Relaxed surfaces of GaV5F24 (P-1)

Miller indices refer to the conventional cell with roughly a = 7.3 Å, b = 11.2 Å, c = 5.4 Å, alpha = 104.6°, beta = 113.0°, gamma = 104.4°. A slab's termination, or an adsorbate's site, needn't be the most stable one. Unless it was free, the lattice is the bulk crystal's, which may come from another functional.

A (001) slab (72 F, 3 Ga and 15 V atoms), relaxed in r2SCAN+rVV10:
90
Lattice="7.2855 0 0 -2.7297 10.8881 0 0 0 26.9238" pbc="T T F"
F 5.773 1.26 7.259
F 1.332 1.827 7.252
F 2.396 4.564 7.276
F 5.212 5.834 7.288
F -0.834 8.374 7.313
F 1.866 9.371 7.31
F 6 3.511 8.318
F 0.289 5.676 8.313
F 2.625 7.014 8.286
F 4.384 9.274 8.34
F 3.607 2.045 8.411
F -0.7 10.621 8.428
V 2.131 5.32 8.805
V 5.77 5.276 8.82
V 5.436 1.643 8.897
V 1.794 1.687 8.899
V -1.185 8.909 8.91
Ga 2.469 8.929 8.873
F 3.948 4.923 9.313
F -0.019 1.283 9.374
F 1.534 3.458 9.355
F -1.704 7.212 9.372
F 0.493 8.557 9.444
F 2.234 10.84 9.438
F 5.151 2.403 10.427
F 1.748 5.721 10.433
F 2.326 1.189 10.464
F -1.034 5.027 10.451
F 2.978 8.461 10.467
F -1.612 9.493 10.473
F 0.265 2.618 11.883
F 3.081 3.801 11.862
F 4.285 6.404 11.876
F -0.286 7.405 11.873
F 0.906 10.142 11.872
F 3.71 10.855 11.868
F 3.856 1.525 12.944
F 5.43 3.71 12.941
F 0.469 5.05 12.901
F 2.205 7.305 12.928
F 1.451 0.07 13.008
F 4.393 8.673 12.997
V 3.622 3.301 13.423
V -0.022 3.354 13.424
Ga 0.262 6.956 13.462
V 3.905 6.956 13.462
V 0.546 10.559 13.5
V 4.188 10.612 13.5
F 1.803 2.955 13.915
F 3.417 5.24 13.926
F 6.683 1.5 13.98
F 5.605 6.608 13.996
F 0.056 8.863 14.023
F 2.38 10.202 13.983
F 2.989 0.407 15.041
F 3.525 7.509 15.048
F 4.1 3.058 15.055
F -0.381 3.771 15.052
F 0.81 6.508 15.051
F 4.729 10.111 15.062
F 5.389 0.622 16.497
F 0.928 1.836 16.46
F 2.136 4.42 16.451
F 4.832 5.452 16.457
F -1.223 8.192 16.491
F 1.559 8.886 16.473
F 5.576 3.073 17.486
F 0.032 5.356 17.48
F 3.273 1.742 17.55
F 2.229 6.701 17.551
F 3.862 8.99 17.61
F -1.01 10.455 17.569
V 1.46 1.338 18.025
V 5.103 1.381 18.027
V 1.71 5.004 18.014
Ga 5.341 4.984 18.051
V -1.607 8.593 18.119
V 2.04 8.637 18.104
F 6.932 0.98 18.513
F 1.225 3.292 18.496
F 3.426 4.639 18.584
F 5.185 6.898 18.638
F 0.235 8.237 18.61
F 1.81 10.402 18.606
F 5.944 4.542 19.614
F 1.358 5.539 19.611
F 2.598 8.079 19.635
F -1.871 9.349 19.648
F 1.922 1.198 19.672
F 4.767 1.764 19.665

A (02-1) slab (72 F, 3 Ga and 15 V atoms, net moment 1 μB), relaxed in r2SCAN+rVV10:
90
Lattice="7.2855 0 0 0.2622 11.5009 0 0 0 29.5298" pbc="T T F"
F 5.285 6.787 7.42
F 2.584 7.59 7.409
F 0.314 6.722 8.408
F 2.468 5.255 8.599
V 2.147 6.922 8.942
F 4.15 0.809 8.984
V 5.793 6.922 9.036
F 6.973 11.204 9.014
F 3.979 7.052 9.588
F 1.768 8.405 9.738
F 5.965 5.351 9.917
F 6.245 8.297 9.912
F 2.182 11.379 9.917
F 4.159 9.95 9.985
V 3.695 0.108 10.454
Ga 0.088 0.016 10.58
F 1.33 3.58 10.596
F 1.508 6.149 10.733
F 5.7 3.158 11.031
F 5.316 0.143 11.183
F 3.199 1.558 11.22
F 3.575 4.545 11.253
F 0.476 9.98 11.598
F 0.398 1.326 11.654
V 5.385 4.635 11.85
V 1.747 4.676 11.859
F 5.214 6.343 12.073
F 3.126 8.2 12.113
F 3.337 10.794 12.174
F 7.211 4.754 12.429
F 0.267 7.723 12.748
F 5.415 9.187 12.723
F 1.987 3.162 13.086
F 2.284 5.675 13.164
V 3.589 9.332 13.332
V 7.227 9.316 13.348
F 4.636 1.392 13.485
F 4.891 4.034 13.488
F 6.951 10.942 13.837
F 1.774 9.443 13.938
F 1.835 0.858 14.209
F 7.039 2.293 14.179
F 3.852 7.781 14.497
F 4.123 10.295 14.661
V 1.496 2.458 14.765
Ga 5.139 2.458 14.765
F 6.417 6.121 14.869
F 6.688 8.636 15.033
F 1.157 4.057 15.321
F 3.239 2.622 15.351
F 1.48 6.973 15.592
F 3.588 5.474 15.693
F 5.386 0.882 16.042
F 5.641 3.523 16.045
V 3.312 7.1 16.182
V 6.951 7.084 16.198
F 1.005 1.753 16.444
F 0.97 10.741 16.366
F 5.124 7.229 16.807
F 2.987 8.693 16.781
F 3.067 0.161 17.101
F 7.203 5.622 17.356
F 7.414 8.216 17.417
F 5.326 10.073 17.456
V 1.245 0.239 17.671
V 4.893 0.28 17.679
F 2.594 3.589 17.876
F 2.778 6.436 17.932
F 6.702 0.37 18.277
F 7.079 3.358 18.31
F 4.962 4.772 18.347
F 4.578 1.757 18.498
F 1.747 10.267 18.797
F 1.662 1.335 18.934
Ga 2.904 4.899 18.95
V 6.583 4.807 19.076
F 6.381 6.466 19.544
F 1.073 5.037 19.613
F 4.295 8.119 19.618
F 4.574 11.065 19.612
F 1.486 8.011 19.792
F 6.561 9.364 19.942
F 6.127 4.107 20.546
F 3.566 5.212 20.516
V 4.747 9.494 20.494
V 1.108 9.494 20.588
F 0.786 11.161 20.931
F 2.94 9.694 21.121
F 0.67 8.826 22.121
F 5.255 9.629 22.11

A (01-1) slab (72 F, 3 Ga and 15 V atoms, net moment 0.8 μB), relaxed in r2SCAN+rVV10 with the first 45 atoms held:
90
Lattice="7.2855 0 0 2.409 10.0288 0 0 0 31.0708" pbc="T T F"
F 9.054 7.917 11.778
F 6.243 7.295 12.104
V 1.777 3.608 12.23
F 4.597 0.008 12.252
V 5.421 3.562 12.256
F 1.987 1.655 12.674
F 4.277 9.156 12.709
F 7.256 3.46 12.846
F 7.081 0.417 13.242
F 5.137 4.917 13.296
F 4.926 2.291 13.491
F 2.317 3.88 13.848
V 1.496 0.342 13.871
Ga 5.139 0.342 13.871
F 3.084 6.833 13.895
F 7.76 8.422 14.252
F 7.549 5.795 14.446
F 3.197 0.267 14.501
F 5.43 7.253 14.896
F 1.124 1.557 15.034
F 3.414 9.058 15.069
F 5.681 0.676 15.491
V 3.624 7.105 15.512
V 7.265 7.151 15.487
F 6.444 3.418 15.638
F 3.861 5.306 15.896
F 3.632 2.796 15.965
F 1.804 7.015 16.106
F 1.45 4.04 16.608
F 6.907 8.259 16.749
F 6.679 5.749 16.818
F 4.096 7.637 17.076
F 2.45 0.35 17.223
V 3.275 3.904 17.227
V 6.916 3.95 17.202
F 7.126 1.997 17.645
F 9.416 9.498 17.68
F 5.109 3.802 17.818
F 4.934 0.759 18.213
F 2.991 5.26 18.267
F 2.779 2.633 18.462
Ga 2.992 0.684 18.843
V 6.635 0.684 18.843
F 7.455 4.222 18.819
F 8.223 7.175 18.866
F 6.735 0.418 7.536
F 6.437 8.774 7.816
F 4.172 1.297 7.866
F 1.971 0.005 8.294
V 3.768 0.045 8.925
F 5.23 6.388 8.932
Ga 2.608 9.966 9.009
F 2.582 8.101 9.233
F 2.399 5.476 9.443
F 7.758 9.85 9.663
F 7.569 6.897 9.918
F 5.498 8.647 10.104
F 3.193 1.071 10.18
V 2.093 6.781 10.53
V 5.738 6.793 10.534
F 0.492 0.524 10.599
F 1.305 3.116 10.653
F 5.732 2.474 10.957
F 5.993 4.961 10.953
F 3.916 6.677 11.131
F 3.597 3.705 11.635
F 1.54 5.423 11.845
F 5.615 8.716 19.234
F 1.085 0.581 19.492
F 5.353 6.043 19.587
F 3.315 7.588 19.904
F 6.302 1.872 20.064
F 8.547 9.378 20.063
F 3.541 0.965 20.473
V 5.147 7.504 20.497
V 8.782 7.456 20.478
F 4.271 3.599 20.573
F 1.502 3.186 20.864
F 1.731 5.656 20.866
F 6.956 7.364 21.097
F 6.591 4.355 21.547
F 4.767 8.531 21.812
F 4.625 6.054 21.989
V 4.755 4.247 22.051
F 1.945 8 22.051
V 1.12 4.196 22.197
F 2.955 4.183 22.732
F 8.103 5.588 23.183
F 7.981 2.978 23.337
F 5.235 3.497 23.501

A (001) slab (120 F, 5 Ga and 25 V atoms), relaxed in r2SCAN+rVV10 with the first 58 atoms held:
150
Lattice="7.2855 0 0 -2.7297 10.8881 0 0 0 36.0824" pbc="T T F"
V 0.545 10.559 13.495
V 4.186 10.612 13.493
F 1.804 2.95 13.918
F 3.414 5.242 13.928
F 6.679 1.499 13.973
F 5.606 6.603 13.988
F 0.05 8.864 14.013
F 2.38 10.198 13.974
F 2.991 0.402 15.039
F 4.096 3.061 15.065
F -0.378 3.764 15.058
F 0.804 6.514 15.055
F 3.533 7.507 15.051
F 4.726 10.115 15.056
F 0.938 1.832 16.447
F 4.859 5.433 16.448
F -1.244 8.183 16.445
F 1.567 8.886 16.439
F 5.402 0.657 16.464
F 2.131 4.441 16.452
F 3.283 1.749 17.529
F 5.614 3.083 17.49
F 0.057 5.344 17.515
F -1.016 10.448 17.53
F 2.249 6.705 17.575
F 3.859 8.997 17.585
V 1.477 1.336 18.01
V 5.118 1.388 18.008
V 1.758 4.991 18.041
Ga 5.401 4.991 18.041
V -1.602 8.593 18.074
V 2.04 8.646 18.072
F 6.942 0.985 18.497
F 1.267 3.276 18.507
F 3.459 4.637 18.567
F 5.188 6.898 18.593
F 0.233 8.233 18.553
F 1.802 10.421 18.553
F 1.949 1.095 19.644
F 4.761 1.798 19.638
F 5.943 4.548 19.634
F 1.386 5.541 19.63
F 2.579 8.149 19.636
F -1.886 9.324 19.619
F -0.016 2.475 21.032
F 2.712 3.467 21.027
F 3.895 6.218 21.024
F -0.58 6.92 21.018
F 0.526 9.58 21.043
F 3.347 10.754 21.026
F 3.467 1.117 22.069
F 5.196 3.379 22.095
F 4.123 8.482 22.109
F -1.593 10.671 22.109
F 0.102 4.74 22.155
F 1.713 7.031 22.164
V 0.242 10.31 22.587
V 3.886 10.258 22.589
F 5.774 1.261 7.258
F 1.332 1.824 7.251
F 2.393 4.562 7.275
F 5.21 5.834 7.289
F -0.841 8.375 7.312
F 1.862 9.366 7.31
F 6.001 3.509 8.317
F 0.288 5.676 8.315
F 2.627 7.012 8.286
F 4.382 9.275 8.339
F 3.607 2.042 8.41
F -0.702 10.619 8.431
V 2.131 5.318 8.805
V 5.769 5.274 8.82
V 5.436 1.641 8.896
V 1.793 1.685 8.899
V -1.187 8.907 8.91
Ga 2.47 8.927 8.872
F 3.947 4.918 9.312
F -0.019 1.281 9.374
F 1.533 3.455 9.354
F -1.707 7.211 9.372
F 0.488 8.555 9.444
F 2.235 10.837 9.436
F 5.151 2.403 10.425
F 1.748 5.717 10.433
F 2.325 1.189 10.464
F -1.038 5.028 10.452
F 2.974 8.457 10.466
F -1.619 9.49 10.472
F 0.265 2.622 11.885
F 3.083 3.8 11.868
F 4.279 6.403 11.874
F -0.282 7.401 11.87
F 0.904 10.148 11.866
F 3.71 10.854 11.86
F 3.86 1.526 12.948
F 5.43 3.713 12.948
F 0.473 5.049 12.908
F 2.204 7.309 12.934
F 1.45 0.074 13.005
F 4.395 8.671 12.995
V 3.623 3.302 13.43
V -0.021 3.354 13.428
Ga 0.261 6.956 13.462
V 3.905 6.956 13.462
V -0.388 3.025 22.621
Ga 3.255 3.025 22.62
V 3.537 6.627 22.654
V -0.107 6.68 22.652
F 6.407 1.31 23.087
F 1.313 2.672 23.149
F 5.372 6.268 23.134
F -0.344 8.455 23.134
F 2.066 9.907 23.078
F 3.044 4.932 23.175
F 3.798 2.58 24.212
F -0.762 3.579 24.208
F 0.434 6.181 24.215
F 3.251 7.359 24.198
F 4.362 10.016 24.222
F -0.117 10.722 24.217
F 5.136 0.491 25.61
F 0.542 1.524 25.616
F 1.768 4.264 25.65
F 4.555 4.954 25.63
F 1.191 8.792 25.618
F -1.635 7.579 25.657
F 3.029 1.426 26.639
F -1.448 10.032 26.647
F 5.224 2.771 26.711
F 1.983 6.526 26.728
F 3.536 8.701 26.709
F -0.43 5.063 26.77
Ga 1.046 1.054 27.211
V 4.704 1.075 27.172
V -1.92 8.34 27.186
V 1.723 8.296 27.184
V 1.386 4.663 27.278
V 5.033 4.708 27.262
F 6.42 0.706 27.743
F -0.09 7.94 27.672
F 1.489 10.251 27.651
F 0.889 2.97 27.797
F 3.228 4.306 27.767
F 4.801 6.472 27.765
F 1.655 0.615 28.772
F 4.357 1.607 28.771
F 5.592 4.148 28.793
F 1.123 5.419 28.808
F 2.184 8.158 28.831
F 5.028 8.72 28.824
